Relaxed structures: Ia-3 In2O3(100) on I4/mmm Ca4Sb2O(001)

1 cell of In2O3(100) on 5 of Ca4Sb2O(001), with [010] along [2-10]; the film is strained by +3.1% and +3.1% in the plane and −3.0% along its normal. The learned potential PET-MAD placed the film on the substrate, for up to three pairs of terminations. DFT then relaxed up to 6 Å on each side of the interface, with the rest of the substrate held and the rest of the film rigid, and the same atoms of each slab alone.

The interface (60 Ca, 64 In, 111 O and 30 Sb atoms), relaxed in r2SCAN+rVV10:
265
Lattice="4.679 9.358 0 -9.358 4.679 0 0 0 57.6" pbc="T T F"
Ca 0 0 6.94
Ca -4.679 4.679 6.94
Ca 0 4.679 6.94
Ca -4.679 9.357 6.94
Ca 0 9.357 6.94
Sb -2.343 2.341 7.176
Sb -7.022 7.02 7.176
Sb -2.343 7.02 7.176
Sb 2.336 7.02 7.176
Sb -2.343 11.699 7.176
O -4.679 4.677 9.409
O 0 4.677 9.409
O -4.679 9.356 9.409
O 0 9.356 9.409
O 4.679 9.356 9.409
Ca -4.678 2.338 9.466
Ca 0.001 2.338 9.466
Ca -7.02 4.676 9.465
Ca -2.341 4.676 9.465
Ca 2.338 4.676 9.465
Ca -4.678 7.017 9.466
Ca 0.001 7.017 9.466
Ca -2.341 9.355 9.465
Ca 2.338 9.355 9.465
Ca -4.678 11.696 9.466
Sb -2.34 2.34 11.733
Sb -7.018 7.019 11.733
Sb -2.339 7.019 11.733
Sb 2.34 7.019 11.733
Sb -2.34 11.697 11.733
Ca 0 0 12.155
Ca -4.679 4.679 12.155
Ca 0 4.679 12.155
Ca -4.679 9.358 12.155
Ca 0 9.358 12.155
Ca -2.34 2.34 14.909
Ca -7.018 7.019 14.909
Ca -2.339 7.019 14.909
Ca 2.34 7.019 14.909
Ca -2.34 11.697 14.909
Sb 0 0 15.331
Sb -4.679 4.679 15.331
Sb 0 4.679 15.331
Sb -4.679 9.358 15.331
Sb 0 9.358 15.331
Ca -4.679 2.339 17.595
O -2.34 2.34 17.595
Ca 0 2.34 17.595
Ca -7.018 4.679 17.595
Ca -2.34 4.679 17.595
Ca 2.339 4.679 17.595
O -7.018 7.019 17.595
Ca -4.679 7.019 17.595
O -2.339 7.019 17.595
Ca 0 7.018 17.595
O 2.34 7.019 17.595
Ca -2.34 9.358 17.595
Ca 2.339 9.358 17.595
Ca -4.679 11.697 17.595
O -2.34 11.697 17.595
Sb 0 0 19.859
Sb -4.679 4.679 19.859
Sb 0 4.679 19.859
Sb -4.679 9.358 19.859
Sb 0 9.358 19.859
Ca -2.34 2.34 20.281
Ca -7.018 7.019 20.281
Ca -2.339 7.019 20.281
Ca 2.34 7.019 20.281
Ca -2.34 11.697 20.281
Ca 0 0 23.035
Ca -4.679 4.679 23.035
Ca 0 4.679 23.035
Ca -4.679 9.358 23.035
Ca 0 9.358 23.035
Sb -2.34 2.34 23.457
Sb -7.018 7.019 23.457
Sb -2.339 7.019 23.457
Sb 2.34 7.019 23.457
Sb -2.34 11.697 23.457
O 0.039 9.389 25.328
O -4.677 4.683 25.42
O -0.016 4.689 25.366
O 4.665 9.363 25.395
Ca 0.093 7.037 25.521
Ca -2.305 4.704 25.634
Ca 2.246 4.681 25.618
Ca -4.734 6.934 25.61
Ca -0.062 2.325 25.693
Ca -4.684 2.351 25.72
Ca -7.068 4.605 25.723
Ca -2.226 9.334 25.721
Ca -4.711 11.748 25.689
O -4.694 9.276 25.772
Ca 2.328 9.399 25.769
Sb -7.123 6.949 27.909
Sb -2.389 2.715 27.987
Sb 2.25 7.063 27.993
Sb -2.406 11.468 27.99
Ca -4.898 9.236 28.056
Sb -0.79 7.65 28.39
O -3.396 7.876 28.933
Ca 0.274 4.888 29.224
Ca -5.787 4.49 29.674
Ca 0.278 10.304 29.806
In -2.546 6.079 30.088
Ca -4.522 12.554 30.058
In -1.222 2.155 30.426
In -7.052 7.738 30.53
In -3.195 9.223 30.551
O -1.324 4.438 30.898
O 1.658 5.025 31.062
O -4.183 5.155 31.086
O 3.897 9.528 31.114
O -7.299 3.994 31.157
O -5.227 8.351 31.179
O -1.329 9.989 31.266
O -3.017 1.786 31.548
O -4.137 10.861 31.536
O 0.574 2.522 31.614
O -2.662 7.489 31.736
In -3.319 3.702 32.525
In -8.311 5.319 32.538
In -5.923 10.076 32.496
In -2.288 11.626 32.514
In 0.1 4.55 32.553
In -4.541 6.871 32.635
In 2.434 9.363 32.648
In -1.061 8.407 32.757
O -6.534 6.322 33.34
O 3.056 7.366 33.349
O -5.074 2.85 33.402
O -0.555 6.446 33.426
O -1.509 3.712 33.752
O -4.867 8.646 33.847
O 0.7 8.971 33.838
O -0.695 0.742 33.867
O 1.794 4.857 33.896
O -3.829 5.326 33.942
O -2.072 9.911 33.883
O -3.07 13.112 33.943
In -5.809 4.567 34.67
In 1.262 6.877 34.659
In -1.955 5.573 35.016
In -6.636 7.915 35.003
In -0.264 10.615 35.017
In -4.931 12.904 35.029
In -1.103 2.246 35.355
In -3.469 9.258 35.379
O 0.844 3.019 36.031
O -2.907 7.214 36.032
O 1.618 10.801 36.03
O -3.987 11.287 36.031
O -5.407 3.078 36.146
O -6.166 6.066 36.147
O -0.191 6.315 36.143
O 2.654 7.507 36.142
O -0.375 0.48 36.546
O -1.843 3.985 36.546
O -5.288 8.788 36.548
O -1.605 9.712 36.546
In -3.599 3.096 37.444
In 0.061 4.572 37.444
In -7.977 6.048 37.444
In -4.617 6.911 37.444
In -1.26 7.775 37.444
In 2.401 9.251 37.444
In -5.637 10.726 37.443
In -2.278 11.59 37.443
O -7.628 4.109 38.341
O -3.946 5.033 38.342
O 1.965 5.159 38.343
O 0.498 8.662 38.343
O -2.53 1.636 38.745
O 0.314 2.829 38.746
O -3.069 7.756 38.744
O -3.827 10.745 38.741
O -0.721 6.124 38.858
O -6.327 6.608 38.856
O 3.185 7.698 38.857
O -0.568 11.893 38.857
In -5.788 4.572 39.565
In 1.232 6.912 39.568
In -2.592 5.897 39.904
In -7.271 8.237 39.905
In 0.375 10.265 39.905
In -4.303 12.606 39.901
In -1.108 2.232 40.243
In -3.449 9.252 40.241
O -1.647 4.268 40.952
O -5.4 8.462 40.951
O 4.111 9.554 40.953
O -1.495 10.038 40.952
O -7.21 3.976 41.064
O -4.365 5.167 41.063
O 1.611 5.417 41.067
O 0.852 8.405 41.068
O -2.949 1.77 41.469
O 0.735 2.693 41.467
O -2.715 7.498 41.467
O -4.182 11.004 41.466
In -3.298 3.708 42.364
In 0.062 4.571 42.364
In -8.278 5.436 42.365
In -4.618 6.911 42.364
In -0.958 8.388 42.365
In 2.402 9.251 42.365
In -5.938 10.115 42.365
In -2.279 11.591 42.365
O -5.053 2.819 43.264
O -6.52 6.323 43.264
O -0.609 6.449 43.262
O 3.073 7.373 43.263
O -0.729 0.737 43.665
O -1.487 3.726 43.662
O -4.87 8.655 43.666
O -2.026 9.848 43.667
O 1.771 4.874 43.778
O -3.833 5.358 43.778
O 0.691 8.947 43.777
O -3.061 13.143 43.779
In -5.815 4.541 44.491
In 1.259 6.914 44.482
In -1.928 5.562 44.802
In -6.683 7.893 44.773
In -0.27 10.576 44.81
In -4.938 12.948 44.847
In -0.987 2.285 45.142
In -3.489 9.245 45.138
O -3.011 1.555 45.682
O 0.877 3.087 45.844
O -4.056 11.236 45.827
O -0.166 6.279 45.909
O -6.257 6.013 45.964
O -2.96 7.201 46
O 2.68 7.568 46.039
O -5.471 3.008 46.085
O -1.75 4.043 46.326
O -0.354 0.496 46.443
O -5.334 8.709 46.393
O -1.729 9.667 46.383
In -3.469 3.175 47.1
In -1.177 7.711 47.107
In -4.701 6.785 47.186
In 2.34 9.478 47.197
In -5.805 10.593 47.204
In -2.409 11.47 47.297
In -7.99 6.344 47.422
In -0.001 4.651 47.562
O 0.437 8.806 47.844
O -3.974 4.958 48.018
O -7.659 4.236 48.14
O 1.837 5.642 48.311
O -2.871 1.807 48.505
O 0.168 2.854 48.547
O -4.141 10.963 48.532
O -0.871 6.323 48.631
O -6.152 6.522 48.733
In -5.733 4.522 48.973
In -4.625 12.875 49.042
O 2.817 8.461 49.099
O -1.1 11.796 49.089
In 0.932 7.23 49.345
In 0.278 10.243 49.507
O 0.298 8.645 50.703

The strained slab of Ia-3 In2O3(100) alone (64 In and 96 O atoms), relaxed in r2SCAN+rVV10:
160
Lattice="4.679 9.358 0 -9.358 4.679 0 0 0 35.84" pbc="T T F"
O -2.509 7.516 7.13
In -2.479 5.916 8.322
In -3.151 8.921 8.492
O -1.113 4.359 8.748
O -5.032 7.707 8.748
In -1.162 2.27 8.827
In -6.954 7.93 8.776
O 3.937 9.628 9.088
O -1.335 9.834 9.193
O -7.056 3.946 9.284
O -4.003 5.004 9.332
O 1.943 5.159 9.313
O -4.048 10.511 9.524
O 0.758 2.553 9.686
O -2.889 1.848 9.836
O -2.643 7.358 9.987
In -2.201 11.515 10.239
In -8.26 5.123 10.397
In 0.205 4.664 10.534
In -4.55 6.679 10.634
In 2.493 9.368 10.631
In -5.764 10.228 10.626
In -3.417 3.627 10.73
In -1.026 8.452 10.719
O -6.537 6.304 11.385
O -0.475 6.485 11.429
O 3.117 7.439 11.429
O -5.139 2.759 11.5
O -1.408 3.795 11.754
O -4.886 8.584 11.793
O 0.754 8.959 11.836
O -0.646 0.774 11.869
O -2.042 9.876 11.914
O 1.842 4.917 12.018
O -3.095 13.078 12.005
O -3.874 5.243 12.152
In -5.907 4.513 12.677
In 1.276 6.912 12.682
In -1.938 5.581 13.009
In -6.632 7.881 12.976
In -0.283 10.599 13.016
In -4.894 12.941 13.049
In -1.077 2.256 13.328
In -3.469 9.243 13.338
O 0.848 3.013 14.048
O -2.903 7.208 14.049
O 1.623 10.795 14.047
O -3.983 11.28 14.048
O -5.403 3.071 14.163
O -6.162 6.059 14.164
O -0.187 6.309 14.16
O 2.657 7.5 14.159
O -0.371 0.473 14.563
O -1.839 3.979 14.562
O -5.284 8.782 14.565
O -1.601 9.705 14.563
In -3.595 3.09 15.461
In 0.065 4.566 15.461
In -7.973 6.042 15.461
In -4.613 6.905 15.461
In -1.256 7.768 15.461
In 2.405 9.244 15.46
In -5.633 10.72 15.46
In -2.274 11.583 15.46
O -7.624 4.103 16.358
O -3.942 5.027 16.359
O 1.969 5.152 16.36
O 0.502 8.656 16.36
O -2.526 1.63 16.762
O 0.318 2.822 16.764
O -3.065 7.749 16.761
O -3.823 10.738 16.758
O -0.717 6.118 16.875
O -6.323 6.601 16.873
O 3.189 7.691 16.874
O -0.564 11.886 16.874
In -5.784 4.565 17.582
In 1.236 6.905 17.585
In -2.588 5.891 17.921
In -7.267 8.23 17.922
In 0.379 10.258 17.922
In -4.299 12.599 17.918
In -1.104 2.225 18.26
In -3.445 9.245 18.258
O -1.643 4.261 18.969
O -5.396 8.455 18.968
O 4.115 9.547 18.97
O -1.491 10.031 18.969
O -7.206 3.969 19.081
O -4.361 5.161 19.08
O 1.615 5.41 19.084
O 0.856 8.399 19.085
O -2.945 1.763 19.486
O 0.739 2.687 19.484
O -2.711 7.492 19.484
O -4.178 10.997 19.483
In -3.294 3.701 20.381
In 0.066 4.565 20.381
In -8.274 5.429 20.382
In -4.614 6.905 20.381
In -0.954 8.381 20.382
In 2.406 9.244 20.382
In -5.934 10.108 20.382
In -2.275 11.584 20.382
O -5.049 2.812 21.281
O -6.516 6.316 21.28
O -0.605 6.442 21.279
O 3.077 7.366 21.28
O -0.725 0.731 21.682
O -1.483 3.719 21.679
O -4.866 8.648 21.683
O -2.022 9.841 21.684
O 1.775 4.868 21.795
O -3.829 5.352 21.795
O 0.695 8.941 21.794
O -3.057 13.136 21.796
In -5.811 4.535 22.508
In 1.263 6.907 22.499
In -1.925 5.555 22.819
In -6.679 7.886 22.79
In -0.266 10.57 22.827
In -4.934 12.942 22.864
In -0.983 2.279 23.159
In -3.485 9.239 23.155
O -3.007 1.549 23.699
O -4.052 11.23 23.844
O 0.881 3.08 23.861
O -0.162 6.272 23.926
O -6.253 6.006 23.981
O -2.956 7.194 24.017
O -5.467 3.001 24.102
O 2.684 7.561 24.056
O -1.746 4.036 24.342
O -5.33 8.702 24.41
O -1.725 9.661 24.4
O -0.35 0.489 24.46
In -3.465 3.169 25.117
In -1.173 7.704 25.124
In -4.697 6.778 25.203
In 2.345 9.472 25.214
In -5.801 10.587 25.221
In -2.405 11.464 25.314
In -7.986 6.337 25.439
In 0.003 4.644 25.579
O 0.441 8.8 25.861
O -3.97 4.951 26.035
O -7.655 4.229 26.157
O 1.841 5.635 26.328
O -2.867 1.8 26.522
O -4.137 10.957 26.549
O 0.172 2.848 26.564
O -0.867 6.317 26.648
O -6.148 6.515 26.75
In -5.729 4.515 26.99
O 2.821 8.455 27.116
O -1.096 11.789 27.106
In -4.621 12.868 27.059
In 0.936 7.223 27.362
In 0.282 10.236 27.524
O 0.302 8.638 28.72

The interface (60 Ca, 64 In, 111 O and 30 Sb atoms), relaxed in r2SCAN+rVV10:
265
Lattice="4.679 9.358 0 -9.358 4.679 0 0 0 57.6" pbc="T T F"
Ca 0 0 6.958
Ca -4.679 4.679 6.958
Ca 0 4.679 6.958
Ca -4.679 9.357 6.958
Ca 0 9.357 6.958
Sb -2.343 2.341 7.194
Sb -7.022 7.02 7.194
Sb -2.343 7.02 7.194
Sb 2.336 7.02 7.194
Sb -2.343 11.699 7.194
O -4.679 4.677 9.427
O 0 4.677 9.427
O -4.679 9.356 9.427
O 0 9.356 9.427
O 4.679 9.356 9.427
Ca -4.678 2.338 9.484
Ca 0.001 2.338 9.484
Ca -7.02 4.676 9.483
Ca -2.341 4.676 9.483
Ca 2.338 4.676 9.483
Ca -4.678 7.017 9.484
Ca 0.001 7.017 9.484
Ca -2.341 9.355 9.483
Ca 2.338 9.355 9.483
Ca -4.678 11.696 9.484
Sb -2.34 2.34 11.751
Sb -7.018 7.019 11.751
Sb -2.339 7.019 11.751
Sb 2.34 7.019 11.751
Sb -2.34 11.697 11.751
Ca 0 0 12.173
Ca -4.679 4.679 12.173
Ca 0 4.679 12.173
Ca -4.679 9.358 12.173
Ca 0 9.358 12.173
Ca -2.34 2.34 14.927
Ca -7.018 7.019 14.927
Ca -2.339 7.019 14.927
Ca 2.34 7.019 14.927
Ca -2.34 11.697 14.927
Sb 0 0 15.349
Sb -4.679 4.679 15.349
Sb 0 4.679 15.349
Sb -4.679 9.358 15.349
Sb 0 9.358 15.349
Ca -4.679 2.339 17.613
O -2.34 2.34 17.613
Ca 0 2.34 17.613
Ca -7.018 4.679 17.613
Ca -2.34 4.679 17.613
Ca 2.339 4.679 17.613
O -7.018 7.019 17.613
Ca -4.679 7.019 17.613
O -2.339 7.019 17.613
Ca 0 7.018 17.613
O 2.34 7.019 17.613
Ca -2.34 9.358 17.613
Ca 2.339 9.358 17.613
Ca -4.679 11.697 17.613
O -2.34 11.697 17.613
Sb 0 0 19.877
Sb -4.679 4.679 19.877
Sb 0 4.679 19.877
Sb -4.679 9.358 19.877
Sb 0 9.358 19.877
Ca -2.34 2.34 20.299
Ca -7.018 7.019 20.299
Ca -2.339 7.019 20.299
Ca 2.34 7.019 20.299
Ca -2.34 11.697 20.299
Ca 0 0 23.053
Ca -4.679 4.679 23.053
Ca 0 4.679 23.053
Ca -4.679 9.358 23.053
Ca 0 9.358 23.053
Sb -2.34 2.34 23.476
Sb -7.018 7.019 23.476
Sb -2.339 7.019 23.476
Sb 2.34 7.019 23.476
Sb -2.34 11.697 23.476
O -0.024 0.05 25.446
O 0.044 4.712 25.365
O 0.004 9.307 25.428
Ca -4.656 7.013 25.625
Ca 2.333 9.331 25.637
Ca -0.071 11.646 25.579
Ca -7.101 4.692 25.665
O -4.719 4.658 25.726
Ca 2.318 4.718 25.695
Ca -0.034 6.987 25.691
Ca -2.304 9.349 25.657
O -4.658 9.402 25.772
Ca -4.656 11.781 25.758
Ca 0.018 2.393 25.872
Ca -2.215 4.587 25.867
O -1.139 3.281 27.66
Sb 2.229 7.137 28.002
Sb -6.896 7.186 28.014
Sb -2.191 11.597 27.994
Sb -2.791 2.194 28.075
Ca -4.962 4.706 28.077
Sb -2.541 6.82 28.085
Ca -4.513 9.403 28.219
Ca -0.614 8.95 29.003
Ca -0.042 4.618 29.433
Ca -8.075 5.044 30.016
In -4.968 7.074 30.324
In -3.449 3.483 30.422
In 2.249 9.613 30.416
In -5.867 11.214 30.405
O -5.061 4.783 30.555
O -4.865 9.365 30.587
O -4.16 12.489 30.773
O -0.57 1.124 31.003
O 0.168 8.903 31.001
O -1.658 4.317 31.135
O 1.51 5.381 31.096
O -6.682 6.661 31.585
O -3.19 1.886 31.747
O -3.357 7.378 31.652
O 2.667 7.967 31.749
In -1.259 2.484 32.529
In 0.929 7.073 32.456
In -7.146 8.573 32.48
In -3.765 9.304 32.485
In -5.994 4.882 32.598
In -2.556 5.712 32.578
In -0.204 10.287 32.609
In -4.818 13.219 32.617
O -5.386 2.901 33.326
O 0.566 3.016 33.43
O -0.881 6.59 33.398
O -4.437 11.221 33.395
O -5.353 8.556 33.713
O -2.007 9.725 33.674
O -1.086 0.708 33.81
O -7.745 4.442 33.777
O -4.409 5.584 33.769
O 0.733 8.827 33.825
O -2.086 4.019 33.906
O 1.732 5.564 33.892
In -2.535 11.751 34.591
In -0.149 4.774 34.67
In 0.677 1.402 34.982
In -3.978 3.745 34.977
In -1.032 8.135 34.984
In -5.754 10.436 34.967
In -4.867 7.106 35.294
In 2.167 9.436 35.318
O -3.058 2.118 35.987
O -6.81 6.312 35.986
O 2.701 7.404 35.987
O -2.906 7.888 35.987
O -5.776 3.017 36.098
O 0.201 3.267 36.102
O -0.558 6.255 36.103
O -3.941 11.184 36.099
O -0.676 0.543 36.502
O -4.125 5.348 36.502
O -5.593 8.854 36.501
O 0.32 8.978 36.503
In -1.349 2.421 37.399
In -6.028 4.761 37.399
In -2.369 6.238 37.4
In 0.991 7.101 37.4
In -7.349 7.965 37.4
In -3.689 9.441 37.4
In -0.029 10.916 37.399
In -5.01 12.643 37.4
O -7.931 4.173 38.298
O -2.02 4.299 38.297
O 1.662 5.223 38.298
O -1.785 10.027 38.299
O -2.898 1.576 38.697
O -6.281 6.505 38.701
O -3.437 7.698 38.702
O 2.539 7.945 38.7
O 0.361 2.724 38.813
O -5.244 3.208 38.813
O -0.719 6.797 38.812
O -4.471 10.993 38.814
In -0.18 4.761 39.521
In -2.518 11.78 39.524
In -3.374 3.437 39.857
In -8.054 5.775 39.861
In 3.016 6.086 39.859
In -1.663 8.426 39.861
In -4.858 7.101 40.199
In 2.159 9.441 40.197
O -0.566 0.869 40.907
O -4.318 5.064 40.908
O 0.208 8.651 40.907
O -5.397 9.136 40.908
O -7.577 3.916 41.024
O -1.602 4.165 41.02
O 1.243 5.357 41.019
O -2.139 10.285 41.023
O -3.253 1.835 41.422
O -6.699 6.638 41.424
O -3.015 7.562 41.423
O 2.893 7.688 41.422
In -1.35 2.422 42.32
In -6.027 4.761 42.32
In -2.67 5.625 42.321
In 0.99 7.101 42.32
In -7.048 8.576 42.32
In -3.688 9.44 42.32
In -0.33 10.304 42.321
In -4.708 13.256 42.32
O -5.356 2.883 43.219
O 0.555 3.008 43.22
O -0.912 6.512 43.219
O -4.359 11.317 43.218
O -1.097 0.679 43.623
O -4.479 5.606 43.621
O -5.237 8.595 43.617
O 0.738 8.844 43.622
O -2.132 3.974 43.735
O -7.738 4.458 43.733
O 1.775 5.548 43.734
O -1.979 9.742 43.734
In -0.179 4.762 44.435
In -2.518 11.78 44.392
In -4.02 3.777 44.779
In -8.656 6.076 44.794
In -1.06 8.128 44.796
In -5.696 10.424 44.777
In -4.86 7.101 45.077
In 2.162 9.441 45.154
O -6.773 6.363 45.746
O -2.945 7.837 45.741
O -5.797 3.1 45.829
O -3.919 11.101 45.827
O -3.119 2.148 46.041
O 0.259 3.268 45.97
O -0.616 6.256 45.97
O 2.763 7.376 46.039
O -4.163 5.336 46.321
O -5.556 8.864 46.319
O -0.791 0.577 46.377
O 0.442 8.949 46.377
In -4.782 12.536 47.147
In -1.325 2.51 47.171
In -2.5 6.265 47.215
In 0.967 7.017 47.169
In -7.218 7.94 47.219
In -0.256 11.024 47.15
In -5.969 4.786 47.319
In -3.75 9.416 47.319
O -7.97 4.375 47.797
O -1.739 9.806 47.777
O -1.944 4.372 48.009
O 1.589 5.158 48.016
O -5.42 3.125 48.582
O -6.427 6.558 48.553
O -3.289 7.645 48.554
O -4.292 11.078 48.581
O 0.06 2.622 48.907
O -0.416 6.903 48.905
In -0.18 4.764 48.96
In -8.049 5.647 49.493
In -1.666 8.557 49.488
In -2.521 11.787 49.621
O -7.878 4.079 50.691
O -1.846 10.129 50.68

The strained slab of Ia-3 In2O3(100) alone (64 In and 96 O atoms), relaxed in r2SCAN+rVV10:
160
Lattice="4.679 9.358 0 -9.358 4.679 0 0 0 35.84" pbc="T T F"
O -3.229 1.803 7.106
O 2.857 7.827 7.106
In 2.154 9.495 8.115
In -3.393 3.369 8.306
In 3.021 6.261 8.306
In -4.865 7.154 8.776
O -4.639 5.016 8.87
O -5.092 9.293 8.87
O -0.781 0.837 9.2
O -1.758 4.27 9.231
O 1.386 5.36 9.231
O 0.41 8.793 9.201
O -6.6 6.774 9.784
O -3.13 7.535 9.784
O -3.325 2.148 10.034
O 2.953 7.482 10.034
In -1.303 2.503 10.462
In 0.931 7.127 10.462
In -6.008 4.912 10.61
In -2.55 5.653 10.567
In -7.18 8.657 10.566
In -3.721 9.396 10.61
In -0.101 10.242 10.629
In -4.95 13.425 10.628
O -5.498 2.975 11.396
O -4.231 11.333 11.396
O 0.51 3.052 11.457
O -0.882 6.579 11.458
O -7.814 4.55 11.74
O -1.915 9.758 11.741
O -4.433 5.656 11.821
O -5.296 8.653 11.821
O -1.131 0.819 11.948
O 0.761 8.811 11.949
O -2.101 4.083 12.044
O 1.73 5.548 12.044
In -2.525 11.834 12.617
In -0.185 4.815 12.699
In 0.652 1.495 12.995
In -3.986 3.787 12.976
In -1.022 8.136 12.996
In -5.743 10.522 12.975
In -4.865 7.155 13.34
In 2.155 9.494 13.386
O -3.064 2.172 14.044
O -6.817 6.366 14.043
O 2.695 7.458 14.044
O -2.912 7.942 14.044
O -5.782 3.071 14.155
O 0.194 3.321 14.159
O -0.565 6.309 14.16
O -3.948 11.238 14.155
O -0.682 0.598 14.559
O -4.131 5.402 14.558
O -5.599 8.908 14.558
O 0.314 9.032 14.56
In -1.355 2.475 15.456
In -6.035 4.815 15.456
In -2.375 6.292 15.456
In 0.985 7.155 15.456
In -7.355 8.019 15.457
In -3.695 9.495 15.456
In -0.035 10.97 15.456
In -5.016 12.698 15.456
O -7.937 4.227 16.355
O -2.026 4.353 16.353
O 1.656 5.277 16.355
O -1.791 10.081 16.356
O -2.904 1.63 16.753
O -6.287 6.559 16.758
O -3.443 7.752 16.759
O 2.533 7.999 16.757
O 0.354 2.778 16.869
O -5.25 3.262 16.87
O -0.726 6.852 16.869
O -4.477 11.047 16.871
In -0.186 4.815 17.577
In -2.525 11.834 17.58
In -3.38 3.491 17.914
In -8.06 5.829 17.917
In 3.01 6.141 17.916
In -1.67 8.48 17.918
In -4.864 7.155 18.256
In 2.153 9.496 18.253
O -0.572 0.923 18.964
O -4.324 5.118 18.965
O 0.202 8.706 18.963
O -5.403 9.191 18.964
O -7.583 3.97 19.081
O -1.608 4.219 19.076
O 1.237 5.411 19.076
O -2.145 10.34 19.079
O -3.26 1.889 19.479
O -6.705 6.692 19.481
O -3.022 7.616 19.48
O 2.887 7.742 19.479
In -1.356 2.476 20.377
In -6.034 4.815 20.377
In -2.677 5.679 20.377
In 0.984 7.155 20.377
In -7.054 8.63 20.377
In -3.695 9.494 20.377
In -0.336 10.358 20.378
In -4.714 13.31 20.377
O -5.362 2.937 21.276
O 0.548 3.063 21.277
O -0.919 6.567 21.276
O -4.365 11.371 21.274
O -1.103 0.733 21.68
O -4.485 5.66 21.678
O -5.243 8.649 21.674
O 0.732 8.898 21.679
O -2.138 4.028 21.791
O -7.744 4.512 21.79
O 1.768 5.602 21.791
O -1.985 9.797 21.79
In -2.525 11.834 22.449
In -0.185 4.816 22.491
In -4.026 3.832 22.836
In -5.702 10.478 22.834
In 0.696 1.451 22.851
In -1.066 8.182 22.853
In -4.866 7.155 23.133
In 2.155 9.495 23.211
O -6.779 6.417 23.803
O -2.951 7.891 23.798
O -5.803 3.154 23.886
O -3.925 11.155 23.884
O 0.253 3.323 24.027
O -0.622 6.31 24.027
O -3.125 2.202 24.098
O 2.757 7.43 24.096
O -0.797 0.631 24.434
O -4.169 5.39 24.378
O -5.562 8.918 24.376
O 0.435 9.004 24.434
In -1.332 2.564 25.227
In 0.961 7.071 25.226
In -0.262 11.079 25.207
In -4.788 12.59 25.204
In -2.506 6.32 25.272
In -7.224 7.994 25.275
In -5.975 4.84 25.376
In -3.756 9.47 25.376
O -1.745 9.861 25.834
O -7.976 4.429 25.853
O -1.95 4.426 26.066
O 1.582 5.212 26.073
O -5.427 3.179 26.639
O -6.433 6.612 26.61
O -3.295 7.699 26.61
O -4.298 11.133 26.638
O 0.053 2.676 26.964
In -0.186 4.819 27.017
O -0.423 6.957 26.962
In -1.673 8.611 27.545
In -8.055 5.701 27.55
In -2.527 11.842 27.678
O -7.884 4.134 28.748
O -1.852 10.183 28.737
